Relaxed point defects in NbKO2 (R3m)

Each is one defect in a periodic cell, named by the atoms that it adds and removes. Nearby atoms may have rearranged, and its site needn't be the most stable one. Unless it was free, the lattice is the bulk crystal's, which may come from another functional.

Nb in place of one O atom (K16Nb17O31, charge -3), loosely relaxed in r2SCAN:
64
Lattice="6.0056 -3.4673 -6.503 0 6.9346 -6.503 6.0056 3.4673 6.503" pbc="T T T"
K 6.006 3.412 -9.752
O 6.006 0.015 -7.858
O 4.499 2.631 -7.847
O 7.513 2.63 -7.848
O 6.006 5.148 -7.815
O 2.997 5.182 -7.815
O 9.015 5.181 -7.815
Nb 6.006 1.752 -6.569
Nb 3.038 1.784 -6.458
Nb 8.974 1.784 -6.458
Nb 1.503 4.339 -6.499
Nb 4.505 4.342 -6.517
Nb 7.507 4.342 -6.517
Nb 10.508 4.339 -6.499
Nb 6.006 6.9 -6.542
O 6.006 -0.138 -5.325
O 4.548 2.659 -5.229
O 7.463 2.658 -5.229
O 2.995 5.226 -5.216
O 6.006 5.18 -5.202
O 9.016 5.226 -5.216
O 3.286 0.16 -5.058
O 8.726 0.159 -5.06
K 6.005 1.377 -3.635
K 4.517 -1.031 -3.243
K 7.497 -1.033 -3.245
K 1.526 4.342 -3.212
K 10.486 4.341 -3.212
K 4.437 4.412 -3.228
K 7.576 4.412 -3.229
K 3.028 6.932 -3.239
K 6.006 6.904 -3.191
K 8.985 6.933 -3.239
K 3.078 1.824 -3.124
K 8.934 1.824 -3.124
Nb 6.008 2.525 -1.451
O 4.529 0.639 -1.436
O 7.48 0.633 -1.439
O 1.509 0.866 -1.325
O 10.502 0.866 -1.325
O 4.474 6.104 -1.276
O 7.539 6.104 -1.276
O 6.006 8.663 -1.321
O 2.943 3.533 -1.198
O 9.069 3.535 -1.198
Nb 3.023 0.001 -0.031
Nb 8.988 0.001 -0.032
Nb 1.484 2.59 -0.025
Nb 10.528 2.59 -0.024
Nb 6.005 5.189 -0.012
Nb 4.42 2.743 0.24
Nb 7.591 2.745 0.242
O 1.496 0.828 1.271
O 4.534 0.793 1.324
O 7.478 0.792 1.324
O 10.515 0.828 1.271
O 4.448 6.129 1.342
O 7.563 6.129 1.342
O 6.005 8.678 1.302
O 6.004 3.579 1.509
K 4.465 2.625 3.321
K 7.547 2.626 3.321
K 6.006 5.272 3.285
Nb 6.005 3.456 6.471

Nb in place of one O atom (K16Nb17O31, charge -2, atomic moments summing to 0.9 μB), loosely relaxed in r2SCAN:
64
Lattice="6.0056 -3.4673 -6.503 0 6.9346 -6.503 6.0056 3.4673 6.503" pbc="T T T"
K 5.995 3.468 -9.721
O 5.985 0.017 -7.8
O 4.518 2.599 -7.801
O 7.459 2.626 -7.795
O 6.016 5.145 -7.818
O 3.047 5.169 -7.773
O 8.948 5.181 -7.745
Nb 4.536 -0.859 -6.504
Nb 7.489 -0.853 -6.538
Nb 3.023 1.731 -6.492
Nb 5.999 1.733 -6.489
Nb 8.983 1.771 -6.542
Nb 1.51 4.322 -6.5
Nb 4.512 4.302 -6.488
Nb 7.501 4.316 -6.482
Nb 3.033 6.915 -6.467
Nb 5.994 6.854 -6.463
Nb 9.005 6.934 -6.472
O 6.02 0.006 -5.189
O 4.515 2.596 -5.17
O 7.504 2.596 -5.183
O 6.041 5.127 -5.194
O 2.975 5.151 -5.2
O 9.024 5.205 -5.181
O 4.53 7.299 -4.961
K 7.507 -0.865 -3.257
K 9.04 1.721 -3.256
K 1.414 4.383 -3.294
K 4.548 -0.894 -3.233
K 2.989 1.743 -3.24
K 6.03 1.728 -3.219
K 10.543 4.341 -3.24
K 4.49 4.404 -3.245
K 7.585 4.356 -3.244
K 2.93 6.915 -3.166
K 9.034 6.929 -3.196
K 6.091 6.866 -3.082
O 6.138 3.534 -1.451
O 9.123 3.54 -1.352
O 2.738 3.619 -1.444
O 4.534 0.749 -1.348
O 7.506 0.807 -1.297
O 1.505 0.86 -1.285
O 10.519 0.901 -1.263
O 4.478 6.111 -1.307
O 7.568 6.059 -1.27
O 6.027 8.678 -1.278
Nb 4.414 2.747 -0.429
Nb 7.613 2.602 -0.063
Nb 0.018 0.007 0.009
Nb 6.016 5.161 0.016
Nb 4.509 7.802 0.007
O 2.984 3.49 1.178
O 1.513 0.875 1.306
O 10.525 0.865 1.314
O 9.084 3.46 1.282
O 4.494 6.079 1.288
O 7.523 6.08 1.31
O 6.002 8.683 1.291
O 7.507 0.856 1.358
Nb 5.581 2.284 1.435
K 6.031 5.229 3.308
K 7.69 2.616 3.394
K 4.339 2.625 3.605

Nb in place of one O atom (K16Nb17O31, charge +2, atomic moments summing to 0.9 μB), loosely relaxed in r2SCAN:
64
Lattice="6.0056 -3.4673 -6.503 0 6.9346 -6.503 6.0056 3.4673 6.503" pbc="T T T"
K 6.006 3.443 -9.721
O 6.006 0.023 -7.791
O 4.51 2.613 -7.78
O 7.501 2.613 -7.78
O 3.044 5.159 -7.756
O 6.006 5.161 -7.789
O 8.967 5.16 -7.756
Nb 4.537 -0.862 -6.516
Nb 7.474 -0.862 -6.516
Nb 3.022 1.735 -6.505
Nb 6.006 1.735 -6.5
Nb 8.989 1.735 -6.506
Nb 4.508 4.315 -6.485
Nb 7.503 4.315 -6.485
Nb 2.982 6.917 -6.507
Nb 6.005 6.855 -6.547
Nb 9.029 6.916 -6.507
O 6.006 0.006 -5.213
O 4.509 2.599 -5.208
O 7.502 2.599 -5.208
O 3 5.199 -5.209
O 6.005 5.221 -5.217
O 9.011 5.199 -5.209
K 4.562 -0.905 -3.263
K 7.451 -0.904 -3.263
K 3.005 1.768 -3.264
K 9.006 1.768 -3.263
K 6.006 1.717 -3.248
K 4.494 4.333 -3.239
K 7.517 4.332 -3.239
K 1.476 4.362 -3.248
K 10.535 4.362 -3.248
K 2.999 6.916 -3.207
K 9.013 6.916 -3.207
K 6.006 6.828 -3.076
O 6.006 3.444 -1.351
O 2.915 3.541 -1.351
O 9.096 3.541 -1.351
O 4.507 0.793 -1.335
O 7.504 0.794 -1.335
O 1.493 0.885 -1.275
O 10.518 0.886 -1.274
O 4.487 6.04 -1.275
O 7.524 6.04 -1.275
O 6.005 8.669 -1.322
Nb 4.379 2.605 -0.165
Nb 7.632 2.605 -0.164
Nb 6.005 5.168 0.014
Nb 4.505 7.781 0.001
Nb 7.505 7.782 0.001
Nb 6.005 10.394 -0.002
O 2.976 3.441 1.248
O 9.035 3.441 1.248
O 1.498 0.853 1.283
O 4.478 0.872 1.285
O 7.533 0.872 1.286
O 10.513 0.853 1.283
O 4.512 6.041 1.283
O 7.499 6.041 1.283
O 6.005 8.66 1.269
Nb 6.005 2.24 1.723
K 6.005 5.274 3.337
K 4.224 2.692 3.54
K 7.788 2.691 3.539

O in place of one K atom (K15Nb16O33, charge -1), loosely relaxed in r2SCAN:
64
Lattice="6.0056 -3.4673 -6.503 0 6.9346 -6.503 6.0056 3.4673 6.503" pbc="T T T"
Nb 6.008 3.487 -11.969
O 6.008 3.48 -10.148
O 6.008 -0.009 -7.802
O 2.997 5.207 -7.806
O 9.019 5.206 -7.807
O 4.51 2.603 -7.741
O 7.504 2.602 -7.741
O 6.008 5.198 -7.744
Nb 3.013 1.736 -6.507
Nb 6.007 1.74 -6.502
Nb 9.003 1.736 -6.508
Nb 4.509 4.332 -6.503
Nb 7.507 4.333 -6.503
Nb 6.008 6.925 -6.51
O 6.008 -0.012 -5.234
O 4.51 2.605 -5.201
O 7.505 2.605 -5.202
O 2.987 5.215 -5.238
O 6.008 5.198 -5.199
O 9.028 5.214 -5.237
K 3.025 1.743 -3.255
K 8.992 1.746 -3.255
K 6.007 6.909 -3.256
K 4.591 -1.006 -3.201
K 7.426 -1.003 -3.201
K 6.008 1.706 -3.243
K 4.479 4.35 -3.244
K 7.537 4.349 -3.245
K 1.424 4.477 -3.207
K 10.594 4.483 -3.206
K 2.84 6.931 -3.201
K 9.171 6.932 -3.202
O 1.635 0.943 -1.31
O 4.54 0.86 -1.331
O 7.476 0.86 -1.33
O 10.38 0.942 -1.309
O 3.015 3.499 -1.328
O 6.008 3.469 -1.333
O 9 3.499 -1.328
O 4.482 6.042 -1.329
O 7.533 6.042 -1.329
O 6.007 8.511 -1.312
Nb 3.054 0.039 -0.054
Nb 8.961 0.037 -0.055
Nb 1.554 2.618 -0.051
Nb 10.462 2.621 -0.052
Nb 4.515 7.744 -0.056
Nb 7.499 7.743 -0.056
Nb 4.521 2.612 -0.024
Nb 7.494 2.612 -0.023
Nb 6.008 5.181 -0.021
O 1.762 1.012 1.24
O 10.253 1.012 1.239
O 6.007 8.39 1.224
O 4.524 0.871 1.272
O 7.492 0.871 1.272
O 3.017 3.478 1.276
O 6.007 3.468 1.294
O 8.998 3.477 1.276
O 4.504 6.057 1.278
O 7.511 6.056 1.279
K 4.508 2.6 3.326
K 7.506 2.601 3.329
K 6.007 5.199 3.331

O in place of one K atom (K15Nb16O33, charge -3), relaxed in r2SCAN:
64
Lattice="6.0056 -3.4673 -6.503 0 6.9346 -6.503 6.0056 3.4673 6.503" pbc="T T T"
Nb 6.007 3.458 -12.978
O 6.006 3.473 -9.838
O 6.008 0.028 -7.809
O 3.036 5.178 -7.808
O 8.98 5.179 -7.809
O 4.483 2.58 -7.665
O 7.532 2.579 -7.665
O 6.009 5.224 -7.665
Nb 3.005 1.725 -6.477
Nb 6.007 1.736 -6.469
Nb 9.013 1.726 -6.477
Nb 4.516 4.321 -6.469
Nb 7.501 4.32 -6.469
Nb 6.008 6.93 -6.475
O 6.008 -0.019 -5.226
O 2.993 5.202 -5.226
O 9.022 5.202 -5.225
O 4.498 2.592 -5.143
O 7.518 2.591 -5.144
O 6.009 5.208 -5.142
K 4.668 -1.142 -3.241
K 7.35 -1.139 -3.241
K 2.998 1.723 -3.214
K 6.008 1.66 -3.216
K 9.019 1.724 -3.215
K 4.447 4.366 -3.217
K 7.57 4.365 -3.217
K 1.351 4.599 -3.241
K 10.666 4.6 -3.241
K 2.682 6.926 -3.239
K 6.008 6.94 -3.213
K 9.332 6.926 -3.239
O 1.485 0.849 -1.344
O 4.522 0.839 -1.325
O 7.495 0.838 -1.324
O 10.531 0.851 -1.345
O 2.994 3.486 -1.324
O 6.008 3.462 -1.336
O 9.022 3.486 -1.324
O 4.48 6.064 -1.326
O 7.537 6.063 -1.326
O 6.008 8.686 -1.346
Nb 3.019 -0.008 -0.043
Nb 9 -0.008 -0.044
Nb 1.511 2.602 -0.044
Nb 4.509 2.592 -0.023
Nb 7.508 2.593 -0.023
Nb 10.505 2.603 -0.044
Nb 6.008 5.194 -0.024
Nb 4.5 7.786 -0.044
Nb 7.515 7.785 -0.045
O 1.589 0.908 1.156
O 10.426 0.91 1.156
O 6.008 8.568 1.158
O 4.492 0.873 1.296
O 7.524 0.873 1.295
O 3.007 3.447 1.293
O 9.009 3.446 1.294
O 6.008 3.464 1.298
O 4.523 6.073 1.294
O 7.494 6.073 1.295
K 4.446 2.561 3.272
K 7.571 2.56 3.272
K 6.008 5.262 3.271

O in place of one Nb atom (K16Nb15O33, charge -1), loosely relaxed in r2SCAN:
64
Lattice="6.0056 -3.4673 -6.503 0 6.9346 -6.503 6.0056 3.4673 6.503" pbc="T T T"
K 6.006 3.577 -10.594
O 6.006 0.022 -7.773
O 4.526 2.588 -7.796
O 7.485 2.59 -7.796
O 6.006 5.143 -7.81
O 2.936 5.181 -7.743
O 9.075 5.183 -7.743
Nb 6.005 1.711 -6.501
Nb 4.492 4.313 -6.514
Nb 7.52 4.315 -6.514
Nb 6.006 6.889 -6.515
O 6.006 -2.132 -6.386
O 4.518 2.608 -5.221
O 7.494 2.608 -5.221
O 2.93 5.194 -5.226
O 6.005 5.155 -5.215
O 9.082 5.195 -5.225
O 6.005 0.07 -5.14
K 3.066 1.763 -3.283
K 8.947 1.763 -3.282
K 4.495 -0.884 -3.155
K 7.517 -0.884 -3.156
K 6.006 1.751 -3.22
K 1.467 4.322 -3.177
K 4.483 4.324 -3.233
K 7.529 4.324 -3.233
K 10.545 4.32 -3.177
K 6.007 6.854 -3.242
K 3.014 6.867 -3.116
K 8.999 6.867 -3.116
O 1.904 0.876 -1.34
O 4.587 0.877 -1.285
O 7.425 0.877 -1.286
O 10.108 0.875 -1.338
O 3.029 3.468 -1.289
O 6.005 3.479 -1.307
O 8.983 3.467 -1.288
O 4.516 6.001 -1.266
O 7.495 6.001 -1.266
O 6.005 8.423 -1.282
Nb 3.111 0.096 0.014
Nb 8.899 0.096 0.014
Nb 1.558 2.526 0.035
Nb 10.454 2.527 0.035
Nb 4.54 2.617 0.014
Nb 7.469 2.617 0.013
Nb 6.005 5.146 0.042
Nb 2.989 5.169 0.001
Nb 9.023 5.169 0.002
Nb 4.555 7.683 0.005
Nb 7.456 7.682 0.005
O 4.624 0.852 1.29
O 7.388 0.853 1.29
O 3.034 3.492 1.3
O 8.976 3.492 1.299
O 4.487 6.013 1.307
O 7.523 6.012 1.307
O 6.005 8.344 1.297
O 2.046 0.999 1.427
O 9.965 1 1.427
O 6.005 3.459 1.352
K 4.503 2.55 3.331
K 7.509 2.549 3.33
K 6.007 5.049 3.61

O in place of one Nb atom (K16Nb15O33, charge -3, atomic moments summing to 1.7 μB), loosely relaxed in r2SCAN:
64
Lattice="6.0056 -3.4673 -6.503 0 6.9346 -6.503 6.0056 3.4673 6.503" pbc="T T T"
K 6.005 3.573 -10.665
O 6.006 0.02 -7.789
O 4.529 2.575 -7.803
O 7.483 2.575 -7.803
O 6.006 5.142 -7.814
O 2.998 5.169 -7.766
O 9.013 5.169 -7.766
Nb 6.006 1.692 -6.505
Nb 4.506 4.299 -6.511
Nb 7.505 4.299 -6.512
Nb 6.005 6.898 -6.509
O 6.006 -2.128 -6.405
O 4.526 2.592 -5.215
O 7.485 2.592 -5.215
O 3.005 5.17 -5.191
O 6.006 5.15 -5.202
O 9.006 5.17 -5.191
O 6.006 0.061 -5.135
K 3.074 1.769 -3.291
K 8.938 1.77 -3.291
K 4.504 -0.878 -3.156
K 7.508 -0.877 -3.156
K 6.006 1.746 -3.211
K 1.479 4.317 -3.185
K 4.499 4.321 -3.22
K 7.513 4.321 -3.22
K 10.533 4.316 -3.184
K 6.006 6.867 -3.232
K 3.011 6.863 -3.122
K 9.002 6.864 -3.122
O 1.903 0.903 -1.375
O 10.109 0.902 -1.375
O 4.582 0.875 -1.292
O 7.429 0.874 -1.292
O 3.044 3.469 -1.294
O 6.006 3.475 -1.303
O 8.968 3.468 -1.293
O 4.52 6.013 -1.279
O 7.491 6.013 -1.279
O 6.005 8.469 -1.314
Nb 3.086 0.026 0.019
Nb 8.926 0.025 0.019
Nb 1.574 2.507 0.025
Nb 10.438 2.507 0.025
Nb 4.538 2.606 0.02
Nb 7.472 2.605 0.019
Nb 3.001 5.177 -0.002
Nb 6.005 5.166 0.042
Nb 9.01 5.177 -0.001
Nb 4.54 7.75 0.01
Nb 7.471 7.75 0.01
O 4.614 0.848 1.304
O 7.397 0.847 1.304
O 3.041 3.499 1.3
O 8.97 3.499 1.299
O 4.489 6.018 1.317
O 7.522 6.018 1.317
O 6.006 3.461 1.357
O 6.005 8.333 1.352
O 2.048 1.033 1.458
O 9.964 1.033 1.457
K 4.493 2.557 3.355
K 7.518 2.557 3.354
K 6.006 5.052 3.602

O in place of one Nb atom (K16Nb15O33, charge -5), loosely relaxed in r2SCAN:
64
Lattice="6.0056 -3.4673 -6.503 0 6.9346 -6.503 6.0056 3.4673 6.503" pbc="T T T"
K 6.007 3.56 -10.757
O 6.006 0.024 -7.805
O 4.529 2.564 -7.81
O 7.482 2.565 -7.811
O 3.033 5.15 -7.781
O 6.005 5.15 -7.817
O 8.977 5.15 -7.781
Nb 6.006 1.682 -6.51
Nb 4.513 4.294 -6.51
Nb 7.497 4.294 -6.511
Nb 3.082 6.903 -6.479
Nb 6.005 6.916 -6.501
Nb 8.929 6.904 -6.479
O 6.006 -2.115 -6.425
O 4.531 2.579 -5.212
O 7.481 2.58 -5.212
O 3.047 5.139 -5.167
O 8.963 5.139 -5.167
O 6.005 5.15 -5.184
O 6.007 0.061 -5.13
K 3.083 1.768 -3.295
K 8.929 1.77 -3.295
K 4.515 -0.877 -3.152
K 7.498 -0.874 -3.151
K 6.006 1.749 -3.214
K 1.489 4.312 -3.192
K 4.51 4.315 -3.216
K 7.501 4.316 -3.216
K 10.523 4.313 -3.192
K 6.006 6.879 -3.215
K 3.003 6.858 -3.132
K 9.008 6.858 -3.132
O 1.899 0.929 -1.398
O 10.112 0.928 -1.399
O 4.587 0.885 -1.31
O 7.424 0.885 -1.309
O 3.055 3.47 -1.301
O 6.006 3.473 -1.303
O 8.957 3.469 -1.3
O 4.521 6.012 -1.298
O 7.49 6.012 -1.298
O 6.006 8.51 -1.333
Nb 1.591 2.496 0.019
Nb 10.422 2.495 0.019
Nb 4.538 2.601 0.025
Nb 7.474 2.599 0.025
Nb 3.013 5.181 -0.004
Nb 6.005 5.18 0.043
Nb 8.997 5.182 -0.004
Nb 4.518 7.791 0.014
Nb 7.493 7.79 0.015
O 4.614 0.857 1.331
O 7.397 0.857 1.332
O 3.047 3.508 1.302
O 8.965 3.507 1.302
O 4.486 6.013 1.331
O 7.524 6.012 1.332
O 6.006 3.464 1.365
O 6.005 8.305 1.394
O 2.05 1.068 1.481
O 9.962 1.065 1.48
K 4.485 2.563 3.383
K 7.527 2.565 3.383
K 6.005 5.055 3.602

O in place of one Nb atom (K16Nb15O33, charge -2, atomic moments summing to 0.8 μB), loosely relaxed in r2SCAN:
64
Lattice="6.0056 -3.4673 -6.503 0 6.9346 -6.503 6.0056 3.4673 6.503" pbc="T T T"
K 6.005 3.584 -10.626
O 6.006 0.021 -7.783
O 4.527 2.58 -7.8
O 7.485 2.58 -7.8
O 6.006 5.142 -7.811
O 2.972 5.185 -7.755
O 9.04 5.185 -7.755
Nb 6.006 1.702 -6.504
Nb 4.497 4.306 -6.512
Nb 7.515 4.306 -6.512
Nb 6.005 6.892 -6.51
O 6.006 -2.132 -6.397
O 4.523 2.597 -5.219
O 7.489 2.597 -5.219
O 2.974 5.191 -5.207
O 6.006 5.152 -5.208
O 9.037 5.191 -5.207
O 6.005 0.063 -5.139
K 3.073 1.766 -3.287
K 8.939 1.767 -3.286
K 4.5 -0.881 -3.156
K 7.512 -0.881 -3.156
K 6.006 1.745 -3.216
K 1.47 4.323 -3.188
K 4.491 4.322 -3.228
K 7.52 4.322 -3.228
K 10.541 4.322 -3.187
K 6.006 6.865 -3.231
K 3.013 6.869 -3.117
K 9 6.868 -3.117
O 1.908 0.894 -1.357
O 10.104 0.893 -1.357
O 4.585 0.872 -1.287
O 7.427 0.871 -1.286
O 3.036 3.468 -1.293
O 6.006 3.471 -1.305
O 8.975 3.467 -1.292
O 4.517 6.001 -1.276
O 7.494 6.001 -1.276
O 6.005 8.455 -1.277
Nb 3.101 0.058 0.017
Nb 8.911 0.058 0.017
Nb 1.566 2.517 0.029
Nb 10.446 2.517 0.028
Nb 4.538 2.609 0.017
Nb 7.472 2.608 0.017
Nb 2.994 5.17 0.001
Nb 6.005 5.152 0.042
Nb 9.017 5.17 0.001
Nb 4.551 7.71 0.007
Nb 7.46 7.71 0.007
O 4.618 0.846 1.299
O 7.394 0.846 1.298
O 3.038 3.493 1.301
O 8.973 3.493 1.301
O 4.49 6.011 1.317
O 7.521 6.01 1.317
O 6.005 8.363 1.299
O 2.047 1.017 1.44
O 9.964 1.017 1.44
O 6.006 3.454 1.356
K 4.498 2.555 3.347
K 7.513 2.555 3.346
K 6.006 5.052 3.604

O in place of one Nb atom (K16Nb15O33, charge -4, atomic moments summing to 0.8 μB), loosely relaxed in r2SCAN:
64
Lattice="6.0056 -3.4673 -6.503 0 6.9346 -6.503 6.0056 3.4673 6.503" pbc="T T T"
K 6.005 3.577 -10.699
O 6.006 0.021 -7.798
O 4.529 2.567 -7.807
O 7.483 2.567 -7.807
O 6.006 5.147 -7.814
O 3.022 5.162 -7.776
O 8.99 5.162 -7.776
Nb 6.006 1.686 -6.508
Nb 4.512 4.295 -6.511
Nb 7.5 4.296 -6.511
Nb 3.078 6.926 -6.481
Nb 6.005 6.908 -6.504
Nb 8.933 6.927 -6.481
O 6.006 -2.123 -6.413
O 4.529 2.583 -5.215
O 7.483 2.584 -5.215
O 3.033 5.154 -5.179
O 6.006 5.152 -5.194
O 8.979 5.155 -5.179
O 6.006 0.061 -5.134
K 3.081 1.769 -3.292
K 8.931 1.77 -3.292
K 4.509 -0.875 -3.155
K 7.503 -0.875 -3.155
K 6.006 1.745 -3.21
K 1.48 4.317 -3.197
K 4.507 4.317 -3.218
K 7.505 4.318 -3.218
K 10.532 4.316 -3.196
K 6.006 6.88 -3.217
K 3.008 6.862 -3.127
K 9.004 6.862 -3.127
O 1.9 0.92 -1.389
O 10.111 0.919 -1.388
O 4.582 0.875 -1.297
O 7.429 0.874 -1.297
O 3.049 3.47 -1.299
O 6.006 3.47 -1.302
O 8.962 3.469 -1.299
O 4.52 6.009 -1.292
O 7.492 6.009 -1.292
O 6.005 8.501 -1.301
Nb 1.583 2.501 0.022
Nb 10.429 2.501 0.022
Nb 4.535 2.601 0.023
Nb 7.476 2.6 0.023
Nb 3.008 5.176 -0.003
Nb 6.005 5.173 0.043
Nb 9.003 5.176 -0.003
Nb 4.532 7.768 0.01
Nb 7.479 7.768 0.01
O 4.611 0.847 1.318
O 7.4 0.847 1.318
O 3.044 3.502 1.302
O 8.966 3.501 1.302
O 4.489 6.014 1.328
O 7.522 6.013 1.328
O 6.005 8.346 1.347
O 6.006 3.458 1.361
O 2.046 1.05 1.47
O 9.965 1.05 1.469
K 4.49 2.562 3.372
K 7.521 2.562 3.372
K 6.006 5.054 3.601

One K vacancy (K31Nb32O64, charge -1), relaxed in r2SCAN:
127
Lattice="-12.0111 0 0 -6.0056 -10.4019 0 -6.0056 -3.4673 13.0059" pbc="T T T"
Nb -18.017 -10.402 0.007
Nb -13.515 -7.803 0.005
Nb -10.509 -7.803 0.005
Nb -12.012 -5.199 0.005
O -16.512 -9.533 1.261
O -13.52 -9.541 1.299
O -10.501 -9.541 1.299
O -7.509 -9.534 1.261
O -15.023 -6.939 1.299
O -12.011 -6.934 1.307
O -8.998 -6.938 1.299
O -6.005 -6.933 1.282
O -13.513 -4.323 1.299
O -10.507 -4.323 1.299
O -7.503 -4.332 1.287
O -4.507 -4.332 1.287
O -12.01 -1.736 1.261
O -9.007 -1.734 1.282
O -6.005 -1.737 1.287
O -3.003 -1.734 1.281
K -15.165 -10.402 3.287
K -12.011 -10.402 3.286
K -8.858 -10.402 3.286
K -16.59 -7.932 3.287
K -7.431 -7.932 3.286
K -13.535 -7.815 3.293
K -10.486 -7.814 3.293
K -15.014 -5.201 3.286
K -12.01 -5.174 3.293
K -9.008 -5.201 3.286
K -6.005 -5.229 3.279
K -7.531 -2.587 3.279
K -4.48 -2.587 3.279
K -13.437 -2.47 3.286
K -10.585 -2.47 3.286
O -13.527 -11.26 5.199
O -10.495 -11.26 5.199
O -15.019 -8.671 5.22
O -12.011 -8.665 5.209
O -9.003 -8.671 5.22
O -16.515 -6.085 5.199
O -13.51 -6.069 5.209
O -10.512 -6.069 5.209
O -7.507 -6.085 5.199
O -14.999 -3.459 5.199
O -12.011 -3.462 5.22
O -9.023 -3.459 5.199
O -6.006 -3.467 5.189
O -19.5 -11.258 5.251
O -16.534 -11.258 5.251
O -18.017 -8.69 5.251
Nb -21.015 -12.133 6.503
Nb -18.017 -12.13 6.518
Nb -15.019 -12.133 6.503
Nb -19.513 -9.539 6.518
Nb -16.521 -9.539 6.518
Nb -13.515 -9.536 6.501
Nb -10.509 -9.536 6.501
Nb -18.017 -6.941 6.503
Nb -15.016 -6.936 6.501
Nb -12.012 -6.935 6.503
Nb -9.007 -6.936 6.501
Nb -13.513 -4.333 6.501
Nb -10.51 -4.333 6.501
Nb -7.509 -4.335 6.486
Nb -4.503 -4.336 6.486
Nb -6.006 -1.732 6.486
O -19.522 -11.271 7.821
O -16.511 -11.271 7.821
O -13.508 -11.271 7.797
O -10.513 -11.272 7.797
O -18.016 -8.664 7.822
O -15.011 -8.667 7.809
O -12.011 -8.669 7.803
O -9.01 -8.667 7.808
O -16.515 -6.063 7.797
O -13.513 -6.067 7.803
O -10.508 -6.067 7.803
O -7.506 -6.062 7.797
O -15.018 -3.469 7.797
O -12.011 -3.47 7.808
O -9.003 -3.469 7.797
O -6.005 -3.467 7.784
K -21.022 -12.137 9.792
K -18.016 -12.134 9.799
K -15.011 -12.137 9.792
K -12.011 -12.139 9.781
K -19.517 -9.536 9.799
K -16.516 -9.536 9.799
K -13.514 -9.538 9.788
K -10.508 -9.538 9.788
K -18.016 -6.931 9.792
K -15.017 -6.935 9.788
K -12.011 -6.935 9.788
K -9.005 -6.935 9.788
K -16.518 -4.333 9.781
K -13.514 -4.331 9.788
K -10.508 -4.331 9.788
K -7.504 -4.332 9.781
O -22.525 -13.005 11.701
O -19.516 -12.999 11.709
O -16.517 -12.999 11.709
O -13.508 -13.005 11.702
O -21.016 -10.402 11.709
O -18.017 -10.402 11.719
O -15.018 -10.402 11.709
O -12.011 -10.401 11.698
O -19.516 -7.805 11.709
O -16.517 -7.805 11.709
O -13.514 -7.802 11.702
O -10.508 -7.802 11.702
O -18.016 -5.196 11.702
O -15.013 -5.202 11.698
O -12.011 -5.199 11.702
O -9.009 -5.202 11.698
Nb -13.511 -11.27 12.995
Nb -10.512 -11.27 12.995
Nb -15.014 -8.668 13.004
Nb -12.012 -8.67 12.995
Nb -9.009 -8.669 13.004
Nb -16.516 -6.066 12.995
Nb -13.514 -6.068 12.995
Nb -10.509 -6.068 12.994
Nb -7.507 -6.066 12.995
Nb -15.016 -3.468 12.995
Nb -12.012 -3.468 13.004
Nb -9.007 -3.468 12.995
